Relaxed surfaces of Nb3C2In2 (P-3m1)

Miller indices refer to the conventional cell with roughly a = 3.2 Å, c = 12.6 Å. A slab's termination, or an adsorbate's site, needn't be the most stable one. Unless it was free, the lattice is the bulk crystal's, which may come from another functional.

A (0001) slab (2 C, 2 In and 3 Nb atoms), relaxed in r2SCAN:
7
Lattice="3.1907 0 0 -1.5953 2.7632 0 0 0 24.5373" pbc="T T F"
In 0 0 7.302
Nb 1.595 0.921 9.77
C 0 1.842 10.95
Nb 0 0 12.269
C 1.595 0.921 13.587
Nb 0 1.842 14.767
In 0 0 17.235

A (0001) slab with CO added as an adsorbate (7 C, 6 In, 9 Nb and 1 O atoms), relaxed in r2SCAN with the first 15 atoms held:
23
Lattice="0 5.5264 0 -4.786 2.7632 0 0 0 24.5373" pbc="T T F"
In 0 0 6.052
In -1.595 2.763 6.052
In -3.191 5.526 6.052
Nb -1.595 0.921 8.52
Nb -3.191 3.684 8.52
Nb 0 3.684 8.52
C -3.191 1.842 9.7
C 0 1.842 9.7
C -1.595 4.605 9.7
Nb 0 0 11.019
Nb -1.595 2.763 11.019
Nb -3.191 5.526 11.019
C -1.595 0.921 12.337
C -3.191 3.684 12.337
C 0 3.684 12.337
Nb -3.179 1.836 13.492
Nb -0.013 1.837 13.49
Nb -1.598 4.619 13.49
In -4.699 2.714 15.863
In -1.559 2.828 15.994
In -3.23 5.462 15.995
C -2.132 6.743 17.751
O -2.088 6.725 18.908

A (0001) slab with CO added as an adsorbate (7 C, 6 In, 9 Nb and 1 O atoms), relaxed in r2SCAN with the first 15 atoms held:
23
Lattice="0 5.5264 0 -4.786 2.7632 0 0 0 24.5373" pbc="T T F"
In 0 0 6.052
In -1.595 2.763 6.052
In -3.191 5.526 6.052
Nb -1.595 0.921 8.52
Nb -3.191 3.684 8.52
Nb 0 3.684 8.52
C -3.191 1.842 9.7
C 0 1.842 9.7
C -1.595 4.605 9.7
Nb 0 0 11.019
Nb -1.595 2.763 11.019
Nb -3.191 5.526 11.019
C -1.595 0.921 12.337
C -3.191 3.684 12.337
C 0 3.684 12.337
Nb -3.176 1.833 13.491
Nb -0.015 1.833 13.491
Nb -1.595 4.623 13.491
In -4.706 2.717 15.966
In -1.595 2.856 15.966
In -3.271 5.48 15.966
C -1.595 0.921 17.728
O -1.595 0.921 18.882

A (0001) slab with CO added as an adsorbate (7 C, 6 In, 9 Nb and 1 O atoms), relaxed in r2SCAN with the first 15 atoms held:
23
Lattice="0 5.5264 0 -4.786 2.7632 0 0 0 24.5373" pbc="T T F"
In 0 0 6.052
In -1.595 2.763 6.052
In -3.191 5.526 6.052
Nb -1.595 0.921 8.52
Nb -3.191 3.684 8.52
Nb 0 3.684 8.52
C -3.191 1.842 9.7
C 0 1.842 9.7
C -1.595 4.605 9.7
Nb 0 0 11.019
Nb -1.595 2.763 11.019
Nb -3.191 5.526 11.019
C -1.595 0.921 12.337
C -3.191 3.684 12.337
C 0 3.684 12.337
Nb -3.177 1.834 13.504
Nb 0 1.858 13.504
Nb -1.609 4.597 13.504
In 0 0 15.81
In -1.595 2.763 16.006
In -3.191 5.526 16.006
C 0 0 18.166
O 0 0 19.299
